Relaxed structures: Im-3m W(100) on Fm-3m YSb(100)

2 cells of W(100) on 1 of YSb(100), with [011] along [011]; the film is strained by −2.0% and −2.0% in the plane and +1.6% along its normal. The learned potential PET-MAD placed the film on the substrate, for up to three pairs of terminations. DFT then relaxed up to 6 Å on each side of the interface, with the rest of the substrate held and the rest of the film rigid, and the same atoms of each slab alone.

The interface (Sb4W16Y4), relaxed in r2SCAN+rVV10:
24
Lattice="4.3787 0 0 0 4.3787 0 0 0 35.84" pbc="T T F"
Sb 4.376 0.008 6.65
Y 2.186 2.198 6.899
Y 0.001 0.006 9.808
Sb 2.188 2.196 9.888
Sb 0.001 0.005 12.895
Y 2.19 2.195 12.943
Y 0.004 0.003 15.942
Sb 2.194 2.192 16.299
W 2.194 0.003 18.174
W 0.005 2.192 18.174
W 0.004 0.003 19.684
W 2.194 2.192 19.715
W 2.194 0.003 21.329
W 0.005 2.192 21.329
W 0.004 0.003 22.914
W 2.194 2.192 22.911
W 2.194 0.003 24.529
W 0.004 2.192 24.529
W 0.005 0.003 26.105
W 2.194 2.192 26.105
W 2.197 0.004 27.763
W 0.007 2.193 27.763
W 0.014 0.004 29.212
W 2.203 2.193 29.212

The strained slab of Im-3m W(100) alone (W16), relaxed in r2SCAN+rVV10:
16
Lattice="4.3787 0 0 0 4.3787 0 0 0 25.6" pbc="T T F"
W 2.443 0.001 7.273
W 4.136 2.191 7.273
W 0.034 0.001 8.806
W 2.166 2.19 8.806
W 2.205 0.001 10.428
W 4.373 2.19 10.428
W 0.005 0.001 12.014
W 2.194 2.19 12.014
W 2.194 0.001 13.631
W 0.005 2.19 13.631
W 0.005 0.002 15.207
W 2.195 2.191 15.207
W 2.197 0.003 16.865
W 0.008 2.192 16.865
W 0.014 0.002 18.315
W 2.204 2.192 18.315
